Relaxed structures: Fd-3m YNi2(110) on Pm-3m Ti3AlC(110)

2 cells of YNi2(110) on 3 of Ti3AlC(110), with [001] along [1-11]; the film is strained by +1.5% and +1.5% in the plane and −1.1% along its normal. The learned potential PET-MAD placed the film on the substrate, for up to three pairs of terminations. DFT then relaxed up to 6 Å on each side of the interface, with the rest of the substrate held and the rest of the film rigid, and the same atoms of each slab alone.

The interface (12 Al, 12 C, 40 Ni, 36 Ti and 20 Y atoms), relaxed in r2SCAN+rVV10:
120
Lattice="4.163 5.8873 0 -8.326 5.8873 0 0 0 35.84" pbc="T T F"
Ti -0.001 2.942 6.635
Ti -4.164 8.83 6.635
Ti -0.001 8.83 6.635
C -2.08 2.941 6.798
C -6.243 8.829 6.798
C -2.08 8.829 6.798
Al -0.001 0.002 6.963
Al -4.164 5.889 6.963
Al -0.001 5.889 6.963
Ti -6.243 4.449 8.141
Ti -2.08 4.449 8.141
Ti 2.083 4.449 8.141
Ti -6.244 7.324 8.141
Ti -2.081 7.324 8.141
Ti 2.082 7.324 8.141
Al -0.001 2.943 9.648
Al -4.164 8.831 9.648
Al -0.001 8.831 9.648
C -6.244 5.888 9.674
C -2.081 5.888 9.674
C 2.082 5.888 9.674
Ti -4.163 5.883 9.751
Ti 0 5.883 9.751
Ti -4.163 11.771 9.751
Ti -2.077 1.47 11.142
Ti -2.079 4.412 11.137
Ti 2.084 4.412 11.137
Ti -6.24 7.357 11.142
Ti -2.077 7.357 11.142
Ti -2.079 10.299 11.137
Ti -4.159 8.845 12.543
Ti 0.002 8.816 12.544
Al 0.003 0.01 12.611
C -2.074 2.948 12.613
Ti 0.003 2.942 12.603
C 2.079 2.94 12.612
Al -4.16 5.887 12.633
Al 0.001 5.876 12.611
C -2.079 8.831 12.609
Ti -2.138 4.434 14.082
Ti 2.148 4.395 14.089
Ti -6.179 7.342 14.082
Ti -2.085 7.37 14.085
Ti 2.019 7.382 14.091
Ti -2.071 10.294 14.084
Ti 0.007 0.121 15.455
Al -4.165 2.999 15.48
Ti -0.002 5.771 15.458
Al -4.152 8.779 15.477
Al 0.004 2.944 15.562
C -6.225 5.826 15.587
C 2.084 5.888 15.552
C -2.097 5.95 15.588
Ti -4.16 5.887 15.914
Ti -2.02 4.312 16.844
Ti -6.294 7.468 16.838
Ti 2.485 4.559 17.101
Ti 1.697 7.218 17.103
Ti -1.689 7.424 17.056
Ti -2.47 10.244 17.058
Ni -4.166 3.552 17.937
Ni -4.175 8.242 17.936
Ni 0.041 0.613 18.063
Ni -0.063 5.304 18.065
Ni -2.091 8.841 19.232
Ni 2.07 5.896 19.27
Ni -0.019 7.379 19.257
Ni -4.172 10.301 19.253
Y 1.504 3.011 19.442
Y -5.708 5.876 19.373
Y -2.667 5.924 19.355
Y -1.576 2.901 19.477
Ni -4.179 3.671 20.517
Ni -4.186 8.127 20.509
Ni -0.006 0.728 20.571
Ni -0.029 5.179 20.57
Ni -0.017 2.953 21.832
Ni -2.107 4.429 21.811
Y 2.632 4.462 21.827
Ni -4.181 5.898 21.797
Y 1.493 7.317 21.842
Ni -6.256 7.369 21.807
Y -1.58 7.389 21.786
Y -2.621 10.287 21.793
Ni -0.009 0.746 23.047
Ni -4.189 3.686 23.02
Ni -0.025 5.156 23.049
Ni -4.172 8.106 23.02
Y 1.537 2.942 24.264
Y -1.569 2.964 24.264
Y -5.732 5.907 24.264
Y -2.626 5.886 24.264
Ni 2.064 5.894 24.264
Ni -0.011 7.368 24.264
Ni -2.099 8.838 24.264
Ni -4.174 10.311 24.264
Ni 0.003 0.772 25.503
Ni -4.16 3.716 25.503
Ni -0.035 5.133 25.507
Ni -4.198 8.076 25.507
Y 2.589 4.424 26.654
Y -1.574 7.368 26.654
Y 1.547 7.367 26.656
Y -2.616 10.311 26.656
Ni -0.015 2.952 26.812
Ni -2.1 4.425 26.813
Ni -4.178 5.896 26.812
Ni -6.263 7.369 26.813
Ni 0.042 0.827 28.045
Ni -4.121 3.77 28.045
Ni -0.075 5.075 28.045
Ni -4.238 8.018 28.045
Ni 2.064 5.893 28.887
Ni -0.017 7.368 28.885
Ni -2.099 8.836 28.887
Ni -4.18 10.312 28.885
Y -1.694 2.782 29.277
Y 1.665 3.117 29.276
Y -5.857 5.726 29.277
Y -2.497 6.06 29.276

The strained slab of Fd-3m YNi2(110) alone (40 Ni and 20 Y atoms), relaxed in r2SCAN+rVV10:
60
Lattice="4.163 5.8873 0 -8.326 5.8873 0 0 0 24" pbc="T T F"
Ni -0.037 0.717 6.509
Ni -4.2 3.66 6.509
Ni 0.006 5.193 6.509
Ni -4.157 8.136 6.509
Y -1.651 2.849 7.228
Y 1.621 3.062 7.225
Y -5.814 5.793 7.229
Y -2.542 6.005 7.227
Ni 2.066 5.898 7.663
Ni -0.016 7.37 7.664
Ni -2.097 8.842 7.664
Ni -4.179 10.314 7.664
Ni 0.013 0.787 8.772
Ni -4.15 3.731 8.772
Ni -0.044 5.122 8.772
Ni -4.207 8.066 8.772
Ni -0.016 2.954 9.944
Ni -2.097 4.426 9.944
Ni -4.179 5.898 9.944
Ni -6.26 7.37 9.944
Y 2.571 4.404 9.979
Y -1.592 7.348 9.98
Y 1.561 7.391 9.979
Y -2.602 10.335 9.98
Ni -0.012 0.753 11.213
Ni -4.174 3.696 11.213
Ni -0.021 5.155 11.214
Ni -4.184 8.099 11.214
Y 1.537 2.944 12.442
Y -1.569 2.966 12.441
Y -5.732 5.909 12.441
Y -2.626 5.888 12.442
Ni 2.064 5.896 12.442
Ni -0.011 7.37 12.442
Ni -2.099 8.839 12.442
Ni -4.174 10.313 12.442
Ni 0.004 0.774 13.68
Ni -4.159 3.718 13.68
Ni -0.035 5.135 13.685
Ni -4.198 8.078 13.685
Y 2.59 4.426 14.832
Y -1.573 7.37 14.832
Y 1.548 7.369 14.833
Y -2.615 10.313 14.833
Ni -0.015 2.954 14.99
Ni -2.099 4.427 14.991
Ni -4.178 5.897 14.99
Ni -6.262 7.371 14.991
Ni 0.043 0.829 16.223
Ni -4.12 3.772 16.223
Ni -0.075 5.077 16.223
Ni -4.238 8.02 16.223
Ni 2.064 5.895 17.065
Ni -0.017 7.37 17.062
Ni -2.099 8.838 17.065
Ni -4.18 10.314 17.062
Y -1.694 2.784 17.455
Y 1.666 3.119 17.453
Y -5.857 5.728 17.455
Y -2.497 6.062 17.453

The interface (12 Al, 12 C, 40 Ni, 36 Ti and 20 Y atoms), relaxed in r2SCAN+rVV10:
120
Lattice="4.163 5.8873 0 -8.326 5.8873 0 0 0 35.84" pbc="T T F"
Ti -6.249 4.454 6.716
Ti -2.087 4.454 6.716
Ti 2.076 4.454 6.716
Ti -6.251 7.316 6.707
Ti -2.088 7.316 6.707
Ti 2.075 7.316 6.707
Al -0.005 2.942 8.019
Al -4.168 8.829 8.019
Al -0.005 8.829 8.019
C -6.251 5.889 8.131
Ti -4.169 5.885 8.132
C -2.088 5.889 8.131
Ti -0.006 5.885 8.132
C 2.075 5.889 8.131
Ti 4.157 5.885 8.132
Ti -2.081 1.483 9.58
Ti -2.084 4.405 9.579
Ti 2.079 4.405 9.579
Ti -6.244 7.37 9.58
Ti -2.081 7.37 9.58
Ti -2.084 10.292 9.579
C -2.086 2.943 11.045
Ti -0.004 2.943 11.044
C 2.077 2.943 11.045
Al -4.167 5.889 11.035
Al -0.004 5.889 11.035
Al 4.159 5.889 11.035
Ti -4.167 8.83 11.044
C -2.086 8.831 11.045
Ti -0.004 8.83 11.044
Ti -2.096 1.482 12.539
Ti -2.088 4.438 12.49
Ti 2.081 4.421 12.508
Ti -2.082 7.336 12.491
Ti -6.248 7.354 12.508
Ti -2.076 10.293 12.539
Ti -0.004 0.003 13.921
Al -0.005 8.83 13.913
Al -0.025 2.926 13.973
Ti -0.025 5.839 14.046
C -6.227 5.886 13.999
Ti -4.147 5.931 14.039
C -2.086 5.886 13.999
C 2.055 5.89 13.999
Al -4.144 8.851 13.975
Ti -2.132 4.304 15.372
Ti 2.126 4.34 15.412
Ti -6.289 7.436 15.412
Ti -2.047 7.469 15.372
Ti -6.213 4.579 15.627
Ti 2.041 7.195 15.63
Al 4.16 5.887 16.692
Ti -0.003 8.827 16.671
Ti 0.039 3.134 16.85
Ti -4.208 8.65 16.87
C -2.062 2.704 17.016
Al -0.386 5.828 16.964
Al -3.795 5.949 16.965
C -2.103 9.068 17.01
C 2.076 2.946 17.142
Ni 2.05 4.978 17.783
Ni -6.237 6.804 17.785
Ni -2.229 4.158 18.065
Ni -1.96 7.615 18.064
Ni 2.063 2.946 19.119
Y -0.464 1.537 19.214
Y -4.89 4.44 19.212
Ni -0.038 4.483 19.221
Ni -4.157 7.3 19.221
Y 0.679 7.329 19.232
Y -3.75 10.268 19.242
Ni -2.104 5.888 19.532
Ni 2.081 5.151 20.425
Ni -6.285 6.63 20.422
Ni -2.103 3.655 20.537
Ni -2.103 8.123 20.536
Y 0.513 2.986 21.705
Y -3.674 5.863 21.738
Y -0.542 5.908 21.745
Ni 4.141 5.892 21.691
Ni 2.073 7.341 21.724
Y -4.719 8.787 21.708
Ni -0.023 8.832 21.726
Ni -2.115 10.323 21.723
Ni 2.073 5.145 22.941
Ni -6.28 6.633 22.942
Ni -2.102 3.659 22.971
Ni -2.107 8.117 22.969
Y -0.55 1.463 24.185
Ni 2.064 2.945 24.185
Y -4.713 4.406 24.185
Ni -0.023 4.415 24.185
Ni -2.099 5.889 24.185
Ni -4.186 7.358 24.185
Y 0.507 7.372 24.185
Y -3.656 10.316 24.185
Ni -2.122 3.654 25.428
Ni 2.079 5.181 25.424
Ni -6.285 6.597 25.428
Ni -2.084 8.124 25.424
Y 0.502 2.945 26.575
Y -3.661 5.889 26.575
Y -0.54 5.888 26.577
Y -4.703 8.832 26.577
Ni 4.139 5.89 26.734
Ni 2.061 7.36 26.733
Ni -0.024 8.833 26.734
Ni -2.102 10.304 26.733
Ni -2.162 3.596 27.966
Ni 2.118 5.235 27.966
Ni -6.325 6.539 27.966
Ni -2.045 8.179 27.966
Ni 2.059 2.945 28.806
Ni -0.024 4.414 28.808
Ni -2.104 5.889 28.806
Ni -4.187 7.357 28.808
Y -0.422 1.638 29.197
Y -4.585 4.581 29.197
Y 0.382 7.19 29.198
Y -3.781 10.134 29.198

The interface (12 Al, 12 C, 40 Ni, 36 Ti and 20 Y atoms), relaxed in r2SCAN+rVV10:
120
Lattice="4.163 5.8873 0 -8.326 5.8873 0 0 0 38.4" pbc="T T F"
Ti -6.249 4.454 7.618
Ti -2.087 4.454 7.618
Ti 2.076 4.454 7.618
Ti -6.251 7.316 7.61
Ti -2.088 7.316 7.61
Ti 2.075 7.316 7.61
Al -0.005 2.942 8.921
Al -4.168 8.829 8.921
Al -0.005 8.829 8.921
C -6.251 5.889 9.034
Ti -4.169 5.885 9.034
C -2.088 5.889 9.034
Ti -0.006 5.885 9.034
C 2.075 5.889 9.034
Ti 4.157 5.885 9.034
Ti -2.081 1.483 10.483
Ti -2.084 4.405 10.482
Ti 2.079 4.405 10.482
Ti -6.244 7.37 10.483
Ti -2.081 7.37 10.483
Ti -2.084 10.292 10.482
C -2.086 2.943 11.947
Ti -0.004 2.943 11.947
C 2.077 2.943 11.947
Al -4.167 5.889 11.938
Al -0.004 5.889 11.938
Al 4.159 5.889 11.938
Ti -4.167 8.83 11.947
C -2.086 8.831 11.947
Ti -0.004 8.83 11.947
Ti -6.264 7.282 13.336
Ti -2.092 7.293 13.348
Ti 2.096 7.31 13.376
Ti -2.097 4.387 13.456
Ti 2.062 4.379 13.475
Ti -2.065 10.245 13.461
Ti -4.169 5.916 14.848
Ti -0.003 5.928 14.751
Al -4.159 8.848 14.841
Al -4.145 2.973 14.927
Al -0.038 2.996 14.88
C -6.26 5.852 14.882
C -2.091 5.887 14.912
C 2.077 5.91 14.937
Ti 4.145 5.875 14.88
Ti -6.311 7.473 16.129
Ti -2.084 7.497 16.266
Ti -2.036 1.607 16.369
Ti -6.274 4.548 16.511
Ti 1.95 4.547 16.541
Ti -1.952 4.564 16.538
Al -0.007 6.263 17.413
Al -4.115 5.941 17.642
Ti -4.156 8.755 17.697
Al 4.134 5.888 17.796
C -6.227 8.781 17.766
C -2.078 8.842 17.919
Ti 0 2.806 18.012
C -2.108 2.976 17.964
Ti -4.166 3.205 18.085
Ni -6.106 6.958 18.412
Ni -0.07 4.804 19.135
Y -1.937 7.001 19.595
Ni -2.26 3.967 19.684
Y 1.664 7.06 19.745
Y -2.497 10.236 19.869
Y 2.451 3.956 19.974
Ni -4.35 5.675 20.035
Ni -0.092 2.632 20.379
Ni -6.465 7.11 20.584
Ni -4.298 3.325 21.11
Ni -4.263 7.874 21.264
Ni -0.225 0.431 21.363
Ni -0.131 4.912 21.404
Y -2.687 5.666 22.385
Ni -0.155 7.105 22.43
Ni -2.192 8.569 22.418
Y -1.836 2.701 22.469
Ni 1.912 5.625 22.508
Ni -4.281 10.032 22.503
Y -5.804 5.583 22.616
Y 1.376 2.717 22.692
Ni -4.303 3.417 23.727
Ni -4.265 7.838 23.725
Ni -0.175 0.458 23.77
Ni -0.173 4.92 23.794
Ni -0.144 2.688 24.996
Ni -2.232 4.158 24.996
Y 2.461 4.171 24.996
Ni -4.307 5.632 24.996
Ni -6.395 7.102 24.996
Y -1.702 7.115 24.996
Y 1.404 7.093 24.996
Y -2.759 10.037 24.996
Ni -0.158 0.469 26.244
Ni -4.32 3.413 26.244
Ni -0.138 4.913 26.193
Ni -4.301 7.857 26.193
Y -1.714 2.68 27.436
Y 1.427 2.707 27.432
Y -5.877 5.623 27.436
Y -2.737 5.65 27.432
Ni 1.943 5.639 27.517
Ni -0.145 7.117 27.516
Ni -2.22 8.583 27.517
Ni -4.308 10.06 27.516
Ni -0.117 4.941 28.608
Ni -4.281 7.884 28.608
Ni -0.201 0.406 28.785
Ni -4.364 3.349 28.785
Ni -0.147 2.691 29.699
Ni -2.228 4.16 29.7
Ni -4.31 5.634 29.699
Ni -6.391 7.104 29.7
Y 1.497 7.217 30.092
Y -2.666 10.161 30.092
Y 2.324 3.972 30.195
Y -1.839 6.915 30.195
Ni -0.144 4.898 30.862
Ni -4.307 7.842 30.862

The strained slab of Fd-3m YNi2(110) alone (40 Ni and 20 Y atoms), relaxed in r2SCAN+rVV10:
60
Lattice="4.163 5.8873 0 -8.326 5.8873 0 0 0 25.6" pbc="T T F"
Ni -0.19 4.832 6.893
Ni -4.353 7.776 6.893
Y 2.29 3.923 7.634
Y -1.872 6.869 7.637
Y 1.448 7.145 7.733
Y -2.717 10.091 7.732
Ni -0.179 2.644 8.101
Ni -2.259 4.114 8.101
Ni -4.342 5.588 8.1
Ni -6.422 7.058 8.101
Ni -0.225 0.37 9.017
Ni -4.388 3.313 9.016
Ni -0.154 4.887 9.153
Ni -4.317 7.83 9.153
Ni 1.915 5.593 10.273
Ni -0.178 7.073 10.273
Ni -2.248 8.537 10.273
Ni -4.342 10.017 10.273
Y -1.743 2.639 10.368
Y 1.396 2.663 10.383
Y -5.907 5.582 10.367
Y -2.768 5.606 10.383
Ni -0.185 0.428 11.555
Ni -4.349 3.371 11.555
Ni -0.156 4.885 11.576
Ni -4.319 7.828 11.576
Ni -0.169 2.653 12.809
Ni -2.256 4.123 12.809
Y 2.437 4.137 12.809
Ni -4.332 5.597 12.809
Ni -6.419 7.067 12.809
Y -1.726 7.08 12.809
Y 1.38 7.059 12.809
Y -2.783 10.002 12.809
Ni -0.162 4.879 14.005
Ni -4.325 7.822 14.005
Ni -0.182 0.435 14.056
Ni -4.345 3.378 14.056
Y -1.739 2.645 15.249
Y 1.402 2.672 15.245
Y -5.902 5.589 15.249
Y -2.761 5.616 15.245
Ni 1.918 5.605 15.33
Ni -0.17 7.082 15.329
Ni -2.245 8.548 15.33
Ni -4.333 10.026 15.329
Ni -0.142 4.906 16.421
Ni -4.305 7.849 16.421
Ni -0.226 0.371 16.597
Ni -4.389 3.315 16.597
Ni -0.172 2.656 17.512
Ni -2.253 4.125 17.513
Ni -4.335 5.599 17.512
Ni -6.416 7.069 17.513
Y 1.472 7.182 17.904
Y -2.691 10.126 17.904
Y 2.3 3.937 18.008
Y -1.863 6.88 18.008
Ni -0.169 4.863 18.674
Ni -4.332 7.807 18.674
